Relaxed surfaces of SiO2 (Cc)

Miller indices refer to the conventional cell with roughly a = 8.5 Å, b = 5.1 Å, c = 10.1 Å, beta = 124.5°. A slab's termination, or an adsorbate's site, needn't be the most stable one. Unless it was free, the lattice is the bulk crystal's, which may come from another functional.

A (010) slab (40 O and 20 Si atoms), relaxed in r2SCAN with the first 22 atoms held:
60
Lattice="8.6027 0 0 -2.8008 8.2429 0 0 0 27.1241" pbc="T T F"
Si 2.496 5.666 11.145
O 0.892 2.468 11.168
Si 5.376 6.699 11.171
O 3.337 1.733 11.94
O 7.046 1.978 11.94
O 1.937 5.854 12.644
O 5.646 6.099 12.643
Si 3.897 1.545 13.439
Si 6.776 2.578 13.413
O -0.508 6.589 13.416
O -1.384 4.125 13.481
O 4.317 0.003 13.643
O 5.194 2.468 13.708
Si -1.805 5.666 13.685
Si 1.074 6.699 13.711
O 7.639 1.733 14.481
O 2.745 1.978 14.481
O 6.238 5.854 15.184
O 1.344 6.099 15.184
Si -0.405 1.545 15.98
Si 2.475 2.578 15.953
O 3.793 6.589 15.956
O 3.16 1.564 6.709
O 5.247 6.296 7.762
Si 3.705 1.565 8.116
O 7.102 4.261 8.335
O -0.665 6.657 8.35
O 5.125 2.433 8.443
Si 6.466 5.834 8.539
O 4.274 0.061 8.738
Si 6.585 2.84 8.685
Si 0.705 6.984 8.983
O 7.577 1.861 9.419
O 2.755 2.009 9.391
O 1.307 6.014 10.07
O 6.309 5.824 10.199
Si 2.486 2.575 10.846
Si -0.397 1.556 10.904
O 3.774 6.608 10.899
O 2.909 4.131 10.958
O -0.005 0.014 11.052
O 2.896 4.136 16.072
O 0.008 0.009 16.166
O 0.873 2.486 16.225
Si 2.504 5.677 16.22
Si 5.387 6.697 16.278
O 3.408 1.703 16.925
O 7.009 1.893 17.054
O 1.876 5.982 17.705
O 5.656 6.13 17.733
Si 6.407 2.862 18.141
O 7.175 4.182 18.386
Si 0.883 6.962 18.439
Si 3.565 1.713 18.585
O -0.577 6.555 18.681
O 4.201 0.14 18.789
O 5.036 2.536 18.774
Si 6.606 5.687 19.008
O 2.347 2.174 19.362
O 6.061 5.685 20.415

A (10-1) slab (24 O and 12 Si atoms), relaxed in r2SCAN with the first 12 atoms held:
36
Lattice="5.0804 0 0 0 8.7058 0 0 0 24.4128" pbc="T T F"
Si 4.958 1.593 10.933
Si 2.663 5.946 10.933
O 2.46 4.351 11.03
O 0.081 8.704 11.03
O 3.459 1.951 11.402
O 4.162 6.304 11.402
O 0.919 2.374 11.884
Si 2.391 3.028 11.946
O 1.622 6.726 11.884
Si 0.149 7.381 11.946
O 2.687 3.433 13.48
O 4.934 7.786 13.48
Si 2.301 0.198 6.841
Si 0.239 4.551 6.841
O 5.019 2.97 6.933
O 2.601 7.322 6.933
O 0.784 0.494 7.318
O 1.756 4.847 7.318
O 3.347 1.081 7.706
O 4.274 5.434 7.706
Si 4.859 1.65 7.862
Si 2.761 6.003 7.862
O 0.092 2.038 9.375
O 2.449 6.391 9.375
Si 2.435 2.973 15.031
Si 0.105 7.326 15.031
O 2.642 1.375 15.061
O 4.978 5.728 15.061
O 0.923 3.336 15.429
O 1.618 7.689 15.429
O 3.488 3.757 15.946
O 4.133 8.11 15.946
Si 2.662 0.067 16.043
Si 4.959 4.42 16.043
O 2.264 0.523 17.529
O 0.276 4.876 17.529
